Crystal record: Rb6Te2SeS (P3)

This crystal was built from Fr3TeSe (P-6; itself a constructed crystal) by replacing 50% of the Se by S in an ordered pattern, then replacing Fr by Rb.

Method
Structure relaxed by HSE06 in our DFT code. Relaxed separately: r2SCAN (our DFT code), r2SCAN+SOC (our DFT code) and the machine-learned potential PET-MAD-S 1.6.

Computing times, on virtual CPUs of a shared AMD EPYC server
Method | k-points | One run
HSE06 (our DFT code) | 3×3×5 | 95 s on 4 CPUs
r2SCAN (our DFT code) | 3×3×5 | 84 s on 1 CPU
r2SCAN+SOC (our DFT code) | 3×3×5 | 62 s on 4 CPUs
MN15-L (VASP) | 3×3×5 | not given
DD-RSH-CAM (VASP) | 2×2×3 | not given
PET-MAD-S 1.6 | n/a | under 1 s on 1 CPU
One run is the wall time to compute the 10-atom cell from scratch, at fixed geometry with those k-points, plus any analysis of its bands, orbitals and charges, which differs between methods. One run of DD-RSH-CAM (VASP) leaves out the run for its permittivity.

The formation energy's elemental references include the S8 molecule.

Structure
The crystal is trigonal, P3 (No. 143), with a = 9.191 Å, c = 5.742 Å. Its sites are S 1a (0, 0, 0.697); Se 1a (0, 0, 0.303); Te 1b (1/3, 2/3, 0.004), 1c (2/3, 1/3, 0.496); Rb 3d (0.3632, 0.2744, 0.994), 3d (0.0881, 0.3800, 0.506).

Properties
Property | HSE06 | r2SCAN | r2SCAN+SOC | PET-MAD-S 1.6
Band gap (eV) | 2.52 | 1.75 | 1.69 | n/a
Formation energy (eV/atom) | −1.082 | −1.184 | −1.181 | −1.194
Volume per atom (Å³) | 42.01 | 41.67 | 41.67 | 41.26
Bulk modulus (GPa) | n/a | n/a | n/a | 15
Shear modulus (GPa) | n/a | n/a | n/a | 9
Debye temperature from elasticity (K) | n/a | n/a | n/a | 152
Highest TO phonon at Γ (cm⁻¹) | 376 | 361 | n/a | 370

In HSE06 the gap is indirect. The hybrid DD-RSH-CAM in the program VASP disagrees on the band gap, giving 3.70 eV.

Stability
At 0 K, HSE06 finds no imaginary vibration at the zone centre.